Relaxed structures from a DFT study of HI adsorbed on bare anatase TiO2(101)

They can include metastable forms and reference structures, such as a clean host or a free molecule. Learned potentials proposed many of the starting structures, and made any amorphous part.

A slab (HIO96Ti48), relaxed in r2SCAN+rVV10 with the first 36 atoms held:
146
Lattice="11.3252 0 0 0 10.2475 0 0 0 30" pbc="T T F"
O 3.773 1.525 5
O 7.548 1.525 5
O 11.323 1.525 5
O 1.885 6.649 5
O 5.661 6.649 5
O 9.436 6.649 5
O 1.886 3.627 5.66
O 5.661 3.627 5.66
O 9.436 3.627 5.66
O 3.773 8.751 5.66
O 7.548 8.751 5.66
O 11.323 8.751 5.66
Ti 3.774 3.12 5.878
Ti 7.549 3.12 5.878
Ti 11.324 3.12 5.878
Ti 1.886 8.243 5.878
Ti 5.661 8.243 5.878
Ti 9.436 8.243 5.878
Ti 3.773 0.345 6.408
Ti 7.548 0.345 6.408
Ti 11.323 0.345 6.408
O 3.773 5.083 6.402
O 7.548 5.083 6.402
O 11.323 5.083 6.402
Ti 1.885 5.469 6.408
Ti 5.66 5.469 6.408
Ti 9.435 5.469 6.408
O 1.886 10.207 6.402
O 5.661 10.207 6.402
O 9.436 10.207 6.402
O 3.773 2.171 7.378
O 7.549 2.171 7.378
O 11.324 2.171 7.378
O 1.886 7.295 7.378
O 5.661 7.295 7.378
O 9.436 7.295 7.378
O 7.548 10.166 8.448
O 1.886 5.035 8.466
O 5.659 5.039 8.453
O 9.436 5.039 8.452
O 3.774 10.168 8.451
O 11.322 10.168 8.45
Ti 0 1.681 9.308
Ti 3.772 1.672 9.319
Ti 7.547 1.673 9.319
Ti 1.889 6.765 9.316
Ti 5.658 6.793 9.322
Ti 9.433 6.794 9.32
O 1.884 2.071 9.377
O 5.66 2.072 9.372
O 9.437 2.072 9.37
O 0 7.191 9.369
O 3.772 7.189 9.372
O 7.548 7.192 9.368
O 7.548 3.566 9.949
O 1.886 8.69 9.932
O 5.659 8.689 9.938
O 9.436 8.688 9.937
O 3.772 3.564 9.954
O 11.323 3.564 9.952
Ti 5.659 3.953 9.998
Ti 9.435 3.953 9.995
Ti 0.007 9.06 9.979
Ti 3.766 9.071 9.989
Ti 7.547 9.074 9.986
Ti 1.887 3.939 10.05
O 0.005 0.615 10.843
O 3.766 0.614 10.844
O 7.55 0.611 10.839
O 5.663 5.735 10.845
O 9.436 5.735 10.844
O 1.884 5.734 10.855
O 1.884 3.523 12.005
O 5.652 3.534 11.968
O 9.441 3.534 11.965
O 0.002 8.659 11.95
O 3.767 8.66 11.95
O 7.546 8.659 11.953
Ti 0.004 0.233 12.755
Ti 3.773 0.203 12.803
Ti 7.547 0.2 12.802
Ti 1.895 5.27 12.817
Ti 5.657 5.319 12.817
Ti 9.426 5.32 12.813
O 1.883 0.585 12.891
O 5.66 0.589 12.858
O 9.44 0.59 12.856
O 0 5.702 12.863
O 3.772 5.701 12.86
O 7.547 5.702 12.86
O 7.547 2.081 13.42
O 1.883 7.2 13.438
O 5.661 7.2 13.427
O 9.435 7.198 13.423
Ti 0.009 7.571 13.449
O 3.774 2.07 13.471
O 11.321 2.07 13.472
Ti 5.661 2.479 13.497
Ti 9.431 2.48 13.493
Ti 3.763 7.597 13.473
Ti 7.545 7.605 13.479
Ti 1.891 2.443 13.648
O 3.783 9.355 14.333
O 7.554 9.36 14.339
O 11.317 9.36 14.329
O 5.662 4.241 14.358
O 9.439 4.243 14.355
O 1.894 4.251 14.384
O 5.696 2.003 15.441
O 9.378 2.009 15.436
O 3.776 7.117 15.416
O 7.553 7.114 15.431
O 11.297 7.13 15.436
O 1.891 2.015 15.534
Ti 0.032 9.082 16.219
O 1.889 9.374 16.347
Ti 1.917 3.781 16.408
Ti 5.66 3.831 16.404
Ti 9.422 3.83 16.398
O 3.78 4.218 16.41
O 7.558 4.224 16.407
O 0.005 4.255 16.382
Ti 7.557 8.946 16.386
Ti 3.786 8.971 16.357
O 5.671 9.347 16.361
O 9.436 9.339 16.369
Ti 5.675 1.054 16.944
Ti 9.412 1.055 16.935
Ti 0.015 6.122 16.882
Ti 3.769 6.193 16.929
Ti 7.548 6.181 16.939
O 11.297 0.575 17.038
O 3.806 0.561 17.13
O 5.665 5.68 17.147
O 7.55 0.532 17.182
O 1.885 5.7 17.15
O 9.453 5.686 17.16
Ti 1.917 1.017 17.267
O 5.669 2.661 17.81
O 9.457 2.66 17.804
O 0.063 7.828 17.835
O 3.776 7.801 17.776
O 7.554 7.782 17.803
O 1.903 2.724 17.885
H 0.569 8.204 18.591
I 1.724 10.151 19.772

A slab (HIO96Ti48), relaxed in r2SCAN+rVV10 with the first 36 atoms held:
146
Lattice="11.3252 0 0 0 10.2475 0 0 0 30" pbc="T T F"
O 3.773 1.525 5
O 7.548 1.525 5
O 11.323 1.525 5
O 1.885 6.649 5
O 5.661 6.649 5
O 9.436 6.649 5
O 1.886 3.627 5.66
O 5.661 3.627 5.66
O 9.436 3.627 5.66
O 3.773 8.751 5.66
O 7.548 8.751 5.66
O 11.323 8.751 5.66
Ti 3.774 3.12 5.878
Ti 7.549 3.12 5.878
Ti 11.324 3.12 5.878
Ti 1.886 8.243 5.878
Ti 5.661 8.243 5.878
Ti 9.436 8.243 5.878
Ti 3.773 0.345 6.408
Ti 7.548 0.345 6.408
Ti 11.323 0.345 6.408
O 3.773 5.083 6.402
O 7.548 5.083 6.402
O 11.323 5.083 6.402
Ti 1.885 5.469 6.408
Ti 5.66 5.469 6.408
Ti 9.435 5.469 6.408
O 1.886 10.207 6.402
O 5.661 10.207 6.402
O 9.436 10.207 6.402
O 3.773 2.171 7.378
O 7.549 2.171 7.378
O 11.324 2.171 7.378
O 1.886 7.295 7.378
O 5.661 7.295 7.378
O 9.436 7.295 7.378
O 3.774 10.166 8.448
O 1.885 5.038 8.452
O 5.663 5.038 8.453
O 9.435 5.034 8.466
O 7.548 10.167 8.451
O 11.324 10.167 8.45
Ti 3.774 1.673 9.319
Ti 7.549 1.671 9.32
Ti 11.321 1.68 9.308
Ti 1.888 6.793 9.32
Ti 5.663 6.793 9.322
Ti 9.432 6.765 9.316
O 1.884 2.071 9.37
O 5.661 2.072 9.372
O 9.437 2.07 9.376
O 3.774 7.192 9.368
O 7.55 7.189 9.372
O 11.322 7.19 9.369
O 3.773 3.565 9.949
O 1.885 8.687 9.937
O 5.662 8.688 9.937
O 9.436 8.69 9.932
O 7.549 3.564 9.955
O 11.323 3.563 9.952
Ti 1.886 3.952 9.995
Ti 5.662 3.953 9.998
Ti 3.775 9.073 9.986
Ti 7.555 9.071 9.989
Ti 11.315 9.06 9.978
Ti 9.434 3.939 10.05
O 3.771 0.611 10.839
O 7.555 0.613 10.844
O 11.316 0.614 10.843
O 1.885 5.735 10.844
O 5.659 5.735 10.845
O 9.437 5.733 10.855
O 11.32 8.659 11.95
O 1.879 3.533 11.965
O 5.669 3.534 11.968
O 9.437 3.523 12.004
O 3.774 8.658 11.953
O 7.554 8.659 11.95
Ti 3.774 0.199 12.802
Ti 7.548 0.202 12.804
Ti 11.317 0.232 12.756
Ti 1.895 5.319 12.814
Ti 5.663 5.318 12.817
Ti 9.426 5.269 12.817
O 1.881 0.589 12.856
O 5.661 0.587 12.858
O 9.438 0.583 12.89
O 3.774 5.701 12.86
O 7.549 5.7 12.859
O 11.321 5.7 12.863
O 3.773 2.08 13.42
O 1.886 7.197 13.423
O 5.66 7.198 13.427
O 9.438 7.199 13.437
Ti 11.312 7.569 13.448
O -0.001 2.069 13.472
O 7.546 2.069 13.47
Ti 1.89 2.479 13.493
Ti 5.66 2.478 13.497
Ti 3.776 7.603 13.479
Ti 7.558 7.595 13.473
Ti 9.43 2.442 13.648
O 0.003 9.359 14.328
O 3.767 9.358 14.339
O 7.538 9.354 14.334
O 1.883 4.241 14.355
O 5.658 4.239 14.358
O 9.426 4.25 14.384
O 1.943 2.007 15.436
O 5.626 2.001 15.44
O 0.023 7.129 15.436
O 3.768 7.112 15.43
O 7.545 7.115 15.416
O 9.427 2.014 15.533
Ti 11.288 9.079 16.218
O 9.432 9.373 16.348
Ti 1.899 3.828 16.398
Ti 5.661 3.829 16.404
Ti 9.404 3.778 16.407
O 3.762 4.221 16.407
O 7.54 4.216 16.411
O 11.315 4.252 16.38
Ti 3.763 8.944 16.385
Ti 7.534 8.969 16.358
O 1.884 9.338 16.368
O 5.649 9.345 16.36
Ti 1.909 1.053 16.934
Ti 5.646 1.052 16.943
Ti 11.305 6.119 16.881
Ti 3.772 6.179 16.939
Ti 7.551 6.191 16.929
O 0.023 0.571 17.039
O 7.514 0.559 17.13
O 5.655 5.679 17.146
O 3.77 0.53 17.181
O 1.867 5.683 17.16
O 9.436 5.698 17.151
Ti 9.406 1.013 17.268
O 1.864 2.658 17.804
O 5.651 2.658 17.809
O 3.766 7.779 17.803
O 7.544 7.799 17.776
O 11.258 7.824 17.834
O 9.421 2.721 17.884
H 10.756 8.2 18.592
I 9.593 10.149 19.772

A slab (HIO96Ti48), relaxed in r2SCAN+rVV10 with the first 36 atoms held:
146
Lattice="11.3252 0 0 0 10.2475 0 0 0 30" pbc="T T F"
O 3.773 1.525 5
O 7.548 1.525 5
O 11.323 1.525 5
O 1.885 6.649 5
O 5.661 6.649 5
O 9.436 6.649 5
O 1.886 3.627 5.66
O 5.661 3.627 5.66
O 9.436 3.627 5.66
O 3.773 8.751 5.66
O 7.548 8.751 5.66
O 11.323 8.751 5.66
Ti 3.774 3.12 5.878
Ti 7.549 3.12 5.878
Ti 11.324 3.12 5.878
Ti 1.886 8.243 5.878
Ti 5.661 8.243 5.878
Ti 9.436 8.243 5.878
Ti 3.773 0.345 6.408
Ti 7.548 0.345 6.408
Ti 11.323 0.345 6.408
O 3.773 5.083 6.402
O 7.548 5.083 6.402
O 11.323 5.083 6.402
Ti 1.885 5.469 6.408
Ti 5.66 5.469 6.408
Ti 9.435 5.469 6.408
O 1.886 10.207 6.402
O 5.661 10.207 6.402
O 9.436 10.207 6.402
O 3.773 2.171 7.378
O 7.549 2.171 7.378
O 11.324 2.171 7.378
O 1.886 7.295 7.378
O 5.661 7.295 7.378
O 9.436 7.295 7.378
O 5.661 5.043 8.448
O 1.886 5.044 8.45
O 9.435 5.044 8.45
O 3.773 10.162 8.452
O 7.55 10.162 8.453
O 11.323 10.158 8.466
Ti 11.32 1.641 9.316
Ti 3.776 1.67 9.32
Ti 7.551 1.669 9.321
Ti 1.884 6.804 9.308
Ti 5.662 6.797 9.319
Ti 9.437 6.795 9.32
O 1.884 2.067 9.37
O 5.661 2.069 9.368
O 9.438 2.066 9.372
O 0 7.195 9.376
O 3.772 7.196 9.37
O 7.549 7.196 9.372
O 3.773 3.564 9.937
O 7.55 3.565 9.937
O 11.323 3.566 9.932
O 5.661 8.689 9.95
Ti 1.877 3.936 9.978
Ti 5.662 3.95 9.986
Ti 9.443 3.947 9.988
O 1.886 8.687 9.952
O 9.437 8.688 9.955
Ti 3.774 9.077 9.995
Ti 7.55 9.077 9.998
Ti 11.322 9.063 10.05
O 3.773 0.612 10.844
O 7.546 0.612 10.845
O 1.878 5.739 10.843
O 5.659 5.735 10.839
O 9.443 5.737 10.844
O -0.001 0.61 10.855
O 1.882 3.536 11.95
O 5.662 3.535 11.953
O 9.442 3.536 11.95
O 0 8.647 12.004
O 3.767 8.658 11.965
O 7.557 8.658 11.968
Ti 11.314 0.146 12.816
Ti 3.783 0.196 12.813
Ti 7.551 0.196 12.817
Ti 5.662 5.324 12.802
Ti 9.435 5.327 12.803
Ti 1.879 5.356 12.755
O 1.883 0.577 12.863
O 5.661 0.578 12.86
O 9.437 0.577 12.86
O 0 5.708 12.89
O 3.769 5.714 12.856
O 7.548 5.712 12.857
O 0 2.076 13.438
O 3.774 2.075 13.423
O 7.548 2.076 13.427
Ti 1.874 2.446 13.449
O 5.661 7.205 13.42
Ti 5.663 2.481 13.479
Ti 9.446 2.473 13.473
O 1.887 7.193 13.472
O 9.434 7.193 13.471
Ti 3.777 7.603 13.493
Ti 7.548 7.603 13.497
Ti 11.318 7.566 13.649
O 1.891 4.236 14.328
O 5.655 4.236 14.339
O 9.426 4.231 14.333
O 3.77 9.366 14.355
O 7.546 9.364 14.358
O 11.314 9.375 14.384
O 1.91 2.007 15.436
O 5.656 1.99 15.431
O 9.432 1.994 15.417
O 3.832 7.133 15.436
O 7.514 7.126 15.441
O 11.316 7.138 15.533
Ti 1.851 3.958 16.218
O 11.32 4.251 16.347
Ti 5.651 3.822 16.385
Ti 9.422 3.847 16.358
O 3.772 4.216 16.368
O 7.537 4.223 16.36
Ti 11.291 8.905 16.407
Ti 3.786 8.954 16.398
Ti 7.548 8.955 16.404
O 5.65 9.347 16.407
O 9.428 9.342 16.411
O 1.878 9.378 16.381
Ti 1.868 0.998 16.881
Ti 5.66 1.057 16.939
Ti 9.439 1.07 16.929
Ti 3.797 6.178 16.935
Ti 7.534 6.177 16.944
O 1.912 5.697 17.039
O 7.543 0.556 17.147
O 9.402 5.684 17.13
O 3.754 0.562 17.16
O 11.323 0.576 17.151
O 5.658 5.655 17.182
Ti 11.293 6.14 17.267
O 1.82 2.704 17.834
O 5.655 2.658 17.803
O 9.432 2.677 17.777
O 3.751 7.784 17.803
O 7.539 7.785 17.81
O 11.307 7.848 17.884
H 1.316 3.081 18.59
I 0.157 5.029 19.772
